Relaxed crystal structures

HfSnO3 (R-3), relaxed in r2SCAN:
{"group": "R-3", "cell": {"a": 5.391, "c": 21.473}, "sites": [["Sn", "6c", 0, 0, 0.1023], ["Hf", "6c", 0, 0, 0.3329], ["O", "18f", 0.3434, -0.0008, 0.0512]]}

Tl2HfO3 (Pnma), relaxed in r2SCAN:
{"group": "Pnma", "cell": {"a": 10.623, "b": 3.244, "c": 12.427}, "sites": [["Hf", "4c", 0.042, 0.25, 0.1119], ["Tl", "4c", 0.2126, 0.75, 0.3542], ["Tl", "4c", 0.8974, 0.25, 0.3703], ["O", "4c", 0.8997, 0.25, -0.0144], ["O", "4c", -0.0456, 0.75, 0.1937], ["O", "4c", 0.1976, 0.25, 0.2027]]}

Tl2HfO3 (Pnma), relaxed in r2SCAN:
{"group": "Pnma", "cell": {"a": 10.35, "b": 3.265, "c": 12.611}, "sites": [["Hf", "4c", 0.034, 0.25, 0.1125], ["Tl", "4c", 0.2046, 0.75, 0.3481], ["Tl", "4c", 0.8564, 0.75, 0.3919], ["O", "4c", 0.8973, 0.25, -0.0152], ["O", "4c", -0.0493, 0.75, 0.1895], ["O", "4c", 0.2038, 0.25, 0.1927]]}

HfSnO3 (P21/c), relaxed in r2SCAN:
{"group": "P2_1/c", "cell": {"a": 10.197, "b": 5.209, "c": 5.33, "beta": 94.61}, "sites": [["Hf", "4e", 0.1364, 0.0369, 0.1847], ["Sn", "4e", 0.363, 0.9718, 0.7268], ["O", "4e", 0.0321, 0.3245, 0.3455], ["O", "4e", 0.2268, 0.751, 0.4417], ["O", "4e", 0.2708, 0.2448, 0.4723]]}

Hf2SnO5 (P21/c), relaxed in r2SCAN:
{"group": "P2_1/c", "cell": {"a": 15.313, "b": 5.197, "c": 5.317, "beta": 96.22}, "sites": [["Hf", "4e", 0.0742, 0.9594, 0.779], ["Hf", "4e", 0.2567, 0.0382, 0.1643], ["Sn", "4e", 0.4081, 0.9708, 0.7189], ["O", "4e", 0.0169, 0.2428, 0.5198], ["O", "4e", 0.1431, 0.6713, 0.6288], ["O", "4e", 0.1878, 0.3292, 0.3167], ["O", "4e", 0.3167, 0.7519, 0.4273], ["O", "4e", 0.3468, 0.2451, 0.4589]]}

Tl2Hf2O5 (P-1), relaxed in r2SCAN:
{"group": "P-1", "cell": {"a": 11.062, "b": 5.224, "c": 5.159, "alpha": 88.08, "beta": 93.5, "gamma": 89.74}, "sites": [["Hf", "2i", 0.1293, 1.0269, 0.6802], ["Hf", "2i", 0.1056, 0.5542, 0.2502], ["Tl", "2i", 0.3672, 1.016, 0.2395], ["Tl", "2i", 0.3509, 0.5194, 0.778], ["O", "2i", 0.0744, 0.3114, -0.0643], ["O", "2i", 0.0119, 0.7539, 0.537], ["O", "2i", 0.1854, 0.8041, -0.0022], ["O", "2i", 0.2204, 0.2864, 0.4514], ["O", "2i", 0.2396, 0.782, 0.4919]]}

PbHfO3 (P21/c), relaxed in r2SCAN:
{"group": "P2_1/c", "cell": {"a": 10.7, "b": 5.255, "c": 5.419, "beta": 94.37}, "sites": [["Hf", "4e", 0.1287, 0.039, 0.1853], ["Pb", "4e", 0.3515, 0.965, 0.7256], ["O", "4e", 0.0302, 0.3217, 0.3499], ["O", "4e", 0.211, 0.7573, 0.4405], ["O", "4e", 0.258, 0.2513, 0.4737]]}

Hf3Sn2O8 (P21/c), relaxed in r2SCAN:
{"group": "P2_1/c", "cell": {"a": 25.505, "b": 5.201, "c": 5.322, "beta": 95.58}, "sites": [["Hf", "4e", 0.0547, 0.0368, 0.1891], ["Hf", "4e", 0.5444, 0.9593, 0.7766], ["Hf", "4e", 0.6539, 0.0383, 0.1562], ["Sn", "4e", 0.1455, 0.9717, 0.7386], ["Sn", "4e", 0.7446, 0.9709, 0.7058], ["O", "4e", 0.0129, 0.3247, 0.3462], ["O", "4e", 0.0909, 0.751, 0.4491], ["O", "4e", 0.1086, 0.2449, 0.4808], ["O", "4e", 0.5101, 0.2428, 0.5194], ["O", "4e", 0.5858, 0.6717, 0.6238], ["O", "4e", 0.6125, 0.3289, 0.311], ["O", "4e", 0.6898, 0.7519, 0.4171], ["O", "4e", 0.7078, 0.245, 0.448]]}

Hf3Sn2O8 (Pc), relaxed in r2SCAN:
{"group": "Pc", "cell": {"a": 13.203, "b": 5.209, "c": 5.329, "beta": 95.05}, "sites": [["Hf", "2a", 0.3015, 0.788, 0.969], ["Hf", "2a", 0.0906, 0.7103, 0.2525], ["Hf", "2a", 0.9197, 0.7892, 0.731], ["Sn", "2a", 0.4764, 0.7212, 0.4993], ["Sn", "2a", 0.7102, 0.7192, 0.0222], ["O", "2a", 0.4055, 0.9952, 0.7244], ["O", "2a", 0.3705, 0.5022, 0.7397], ["O", "2a", 0.222, 0.0799, 0.7786], ["O", "2a", 0.1695, 0.4207, 0.4408], ["O", "2a", 0.0258, 0.9942, 0.4783], ["O", "2a", 0.9843, 0.51, 0.5016], ["O", "2a", 0.8465, 0.0878, 0.553], ["O", "2a", 0.7789, 0.4023, 0.2017]]}
